Relaxed crystal structures

MnCu3 (P4/mmm), relaxed in r2SCAN:
{"group": "P4/mmm", "cell": {"a": 2.617, "c": 7.127}, "sites": [["Mn", "1a", 0, 0, 0], ["Cu", "2h", 0.5, 0.5, 0.2603], ["Cu", "1b", 0, 0, 0.5]]}

MnAg3 (P4/mmm), relaxed in r2SCAN:
{"group": "P4/mmm", "cell": {"a": 2.9, "c": 8.036}, "sites": [["Mn", "1a", 0, 0, 0], ["Ag", "2h", 0.5, 0.5, 0.2426], ["Ag", "1b", 0, 0, 0.5]]}

MnAg3 (Pm-3m), relaxed in r2SCAN:
{"group": "Pm-3m", "cell": {"a": 4.09}, "sites": [["Mn", "1a", 0, 0, 0], ["Ag", "3c", 0, 0.5, 0.5]]}

MnAg3 (Cmmm), relaxed in r2SCAN:
{"group": "Cmmm", "cell": {"a": 8.122, "b": 5.765, "c": 2.9}, "sites": [["Mn", "2a", 0, 0, 0], ["Ag", "2b", 0.5, 0, 0], ["Ag", "4f", 0.25, 0.25, 0.5]]}

MnAg3 (P4/nmm), relaxed in r2SCAN:
{"group": "P4/nmm", "origin": 2, "cell": {"a": 2.876, "c": 16.228}, "sites": [["Mn", "2c", 0.25, 0.25, 0.0573], ["Ag", "2c", 0.25, 0.25, 0.821], ["Ag", "2c", 0.25, 0.25, 0.3079], ["Ag", "2c", 0.25, 0.25, 0.564]]}

MnAu3 (Pm-3m), relaxed in r2SCAN:
{"group": "Pm-3m", "cell": {"a": 4.092}, "sites": [["Mn", "1a", 0, 0, 0], ["Au", "3c", 0, 0.5, 0.5]]}

MnAg3 (I4/mmm), relaxed in r2SCAN:
{"group": "I4/mmm", "cell": {"a": 4.082, "c": 16.251}, "sites": [["Mn", "4e", 0, 0, 0.1261], ["Ag", "4e", 0, 0, 0.3759], ["Ag", "4c", 0, 0.5, 0], ["Ag", "4d", 0, 0.5, 0.25]]}

MnAg3 (Imma), relaxed in r2SCAN:
{"group": "Imma", "cell": {"a": 4.087, "b": 4.061, "c": 16.257}, "sites": [["Mn", "4e", 0, 0.25, 0.0615], ["Ag", "4e", 0, 0.25, 0.3141], ["Ag", "4e", 0, 0.25, 0.5609], ["Ag", "4e", 0, 0.25, 0.8138]]}

MnCu3 (I4/mmm), relaxed in r2SCAN:
{"group": "I4/mmm", "cell": {"a": 3.67, "c": 14.675}, "sites": [["Mn", "4e", 0, 0, 0.1256], ["Cu", "4e", 0, 0, 0.3758], ["Cu", "4c", 0, 0.5, 0], ["Cu", "4d", 0, 0.5, 0.25]]}
